Relaxed structures from a DFT study of gaseous BMe(PH3); name: methyl(phosphine)boron

They can include metastable forms and fragments. An ion may have rearranged or come apart. Learned potentials proposed many of the starting structures.

The neutral form of BMe(PH3) (1 B, 1 C, 6 H and 1 P atoms, triplet), relaxed in ωB97X-D3(BJ):
9
pbc="F F F"
B 0.154 -0.611 -0.221
C -0.053 -1.071 1.264
H -1.072 -0.875 1.618
H 0.122 -2.145 1.377
H 0.634 -0.563 1.952
P 0.068 0.905 -1.191
H -1.144 1.644 -1.334
H 0.378 0.693 -2.543
H 0.914 2.023 -0.923

The anion of BMe(PH3) (1 B, 1 C, 6 H and 1 P atoms, charge -1, doublet), relaxed in ωB97X-D3(BJ):
9
pbc="F F F"
B 0.316 -0.915 -0.394
C -0.013 -1.008 1.187
H -1.067 -0.776 1.42
H 0.184 -2.004 1.598
H 0.6 -0.302 1.777
P 0.037 0.738 -1.135
H -1.182 1.594 -1.143
H 0.238 0.803 -2.524
H 0.888 1.87 -0.786
